Relaxed point defects in ZnFe3Co4 (Im-3m)

Each is one defect in a periodic cell, named by the atoms that it adds and removes. Nearby atoms may have rearranged, and its site needn't be the most stable one. Unless it was free, the lattice is the bulk crystal's, which may come from another functional.

Cu in place of one Fe atom (Co32CuFe23Zn8, net moment 114.9 μB), relaxed in r2SCAN:
64
Lattice="5.675 5.675 -5.675 5.675 5.675 5.675 5.675 -5.675 5.675" pbc="T T T"
Co 7.096 4.262 -4.25
Co 4.261 4.262 -4.25
Zn 2.841 2.84 -2.836
Fe 5.679 2.84 -2.836
Co 4.261 4.262 -1.422
Co 7.096 4.262 -1.422
Co 7.127 7.093 -1.415
Fe 2.841 0.003 0.002
Fe 8.516 0.002 0.001
Zn 11.353 0.01 0.009
Fe 2.847 2.84 -0.003
Fe 5.679 2.84 -0.006
Fe 8.511 2.84 -0.004
Fe 11.354 2.84 0.027
Fe 8.516 5.677 0.001
Zn 11.354 5.669 0.009
Fe 8.522 8.515 0.006
Fe 11.354 8.515 0.009
Co 1.452 1.419 1.418
Co 4.267 1.417 1.416
Co 7.091 1.417 1.416
Co 9.906 1.419 1.419
Co 4.267 4.262 1.417
Co 7.09 4.262 1.416
Co 9.906 4.26 1.419
Co 9.936 7.092 1.425
Co 12.771 7.092 1.425
Zn 2.841 -2.835 2.839
Fe 5.679 -2.835 2.839
Fe 2.847 -0.002 2.839
Fe 5.679 -0.005 2.839
Fe 8.511 -0.003 2.839
Fe 11.354 0.027 2.839
Zn 2.861 2.84 2.839
Fe 5.679 2.84 2.839
Zn 8.496 2.84 2.839
Cu 11.355 2.84 2.839
Fe 8.511 5.682 2.839
Fe 11.354 5.652 2.839
Co 4.261 -4.249 4.261
Co 7.096 -4.249 4.261
Co 4.262 -1.422 4.261
Co 7.096 -1.421 4.261
Co 4.267 1.417 4.261
Co 7.09 1.417 4.262
Co 9.906 1.419 4.259
Co 4.267 4.262 4.261
Co 7.09 4.262 4.261
Co 9.906 4.26 4.259
Co 12.802 4.261 4.26
Co 9.937 7.092 4.253
Co 12.771 7.092 4.253
Fe 8.516 0.002 5.677
Zn 11.354 0.01 5.669
Fe 8.511 2.84 5.681
Fe 11.354 2.84 5.651
Zn 11.354 5.669 5.669
Co 7.127 -1.414 7.093
Co 9.936 1.426 7.092
Co 12.771 1.426 7.092
Co 9.937 4.253 7.091
Co 12.771 4.253 7.092
Fe 8.522 0.007 8.514
Fe 11.354 0.01 8.514

Cu in place of one Co atom (Co31CuFe24Zn8, net moment 116 μB), relaxed in r2SCAN:
64
Lattice="5.675 5.675 -5.675 5.675 5.675 5.675 5.675 -5.675 5.675" pbc="T T T"
Co 4.263 4.263 -4.255
Fe 5.651 5.651 -2.803
Co 1.416 1.416 -1.397
Co 4.256 4.256 -1.419
Co 7.094 4.253 -1.416
Co 7.096 7.096 -1.44
Zn 5.677 0.002 0.002
Fe 5.679 2.833 0.002
Fe 8.509 2.835 0.005
Fe 2.861 2.861 -0.034
Zn 5.677 5.677 0.002
Fe 8.508 5.677 0.004
Fe 8.513 8.513 0.002
Co 1.416 -1.397 1.416
Cu 1.419 1.419 1.419
Co 4.235 1.421 1.421
Co 7.094 1.419 1.419
Co 9.953 1.416 1.416
Co 4.249 4.249 1.418
Co 7.092 4.256 1.42
Co 9.928 4.259 1.419
Co 7.094 7.094 1.419
Co 9.931 7.095 1.417
Fe 5.679 0.002 2.833
Fe 8.509 0.005 2.835
Zn 2.844 2.844 2.844
Fe 5.677 2.839 2.839
Zn 8.511 2.836 2.836
Fe 5.674 5.674 2.835
Fe 8.51 5.679 2.834
Fe 11.352 5.679 2.833
Zn 8.51 8.51 2.836
Fe 11.354 8.509 2.835
Fe 2.861 -0.034 2.861
Fe 11.316 2.861 2.861
Co 4.249 1.418 4.249
Co 12.768 4.249 4.249
Co 4.263 -4.255 4.263
Co 4.256 -1.419 4.256
Co 7.094 -1.416 4.253
Co 7.092 1.42 4.256
Co 9.928 1.419 4.259
Co 4.256 4.256 4.256
Co 7.094 4.263 4.263
Co 9.931 4.256 4.256
Co 9.934 7.094 4.253
Co 12.77 7.092 4.256
Fe 5.651 -2.803 5.651
Zn 5.677 0.002 5.677
Fe 8.508 0.004 5.677
Fe 5.674 2.835 5.674
Fe 8.51 2.834 5.679
Fe 11.352 2.833 5.679
Zn 5.669 5.669 5.669
Fe 8.547 5.651 5.651
Fe 14.185 5.674 5.674
Co 7.096 -1.44 7.096
Co 7.094 1.419 7.094
Co 9.931 1.417 7.095
Co 9.934 4.253 7.094
Co 12.77 4.256 7.092
Fe 8.513 0.002 8.513
Zn 8.51 2.836 8.51
Fe 11.354 2.835 8.509

Cu in place of one Zn atom (Co32CuFe24Zn7, net moment 118.9 μB), relaxed in r2SCAN:
64
Lattice="5.675 5.675 -5.675 5.675 5.675 5.675 5.675 -5.675 5.675" pbc="T T T"
Co 4.275 4.274 -4.271
Zn 2.842 2.84 -2.835
Fe 5.679 2.837 -2.833
Fe 5.678 5.677 -2.824
Co 1.405 1.404 -1.402
Co 4.257 1.421 -1.417
Co 7.102 1.421 -1.417
Co 4.26 4.259 -1.42
Co 7.098 4.259 -1.421
Co 7.097 7.095 -1.421
Cu 0.003 0.001 0.001
Fe 2.852 0.002 0.002
Zn 5.681 0.003 0.002
Fe 8.504 0.002 0.001
Fe 2.843 2.841 0.002
Fe 5.68 2.84 0.002
Fe 8.514 2.843 0.002
Zn 5.68 5.678 0.002
Fe 8.517 5.677 0.002
Fe 8.512 8.51 0.002
Co 1.405 -1.402 1.404
Co 4.257 -1.416 1.42
Co 7.102 -1.416 1.421
Co 1.404 1.403 1.403
Co 4.257 1.421 1.42
Co 7.103 1.421 1.42
Co 9.95 1.404 1.404
Co 4.26 4.258 1.423
Co 7.098 4.259 1.424
Co 9.936 4.255 1.42
Co 7.097 7.096 1.425
Co 9.935 7.1 1.421
Zn 2.843 -2.834 2.839
Fe 5.679 -2.832 2.836
Fe 2.843 0.003 2.84
Fe 5.679 0.003 2.839
Fe 8.514 0.003 2.843
Zn 2.841 2.839 2.838
Fe 5.68 2.836 2.835
Zn 8.518 2.841 2.84
Fe 11.354 2.842 2.841
Fe 5.678 5.677 2.826
Fe 8.519 5.678 2.837
Fe 11.354 5.678 2.839
Co 4.275 -4.271 4.273
Co 4.261 -1.419 4.258
Co 7.097 -1.42 4.258
Co 4.26 1.424 4.257
Co 7.098 1.426 4.258
Co 9.936 1.421 4.254
Co 4.275 4.274 4.274
Co 7.08 4.273 4.273
Co 9.933 4.259 4.258
Co 12.777 4.258 4.257
Fe 5.679 -2.824 5.676
Zn 5.68 0.004 5.677
Fe 8.516 0.003 5.676
Fe 5.678 2.827 5.676
Fe 8.519 2.838 5.677
Fe 11.354 2.84 5.677
Co 7.097 -1.42 7.095
Co 7.098 1.426 7.095
Co 9.935 1.421 7.099
Fe 8.512 0.003 8.509
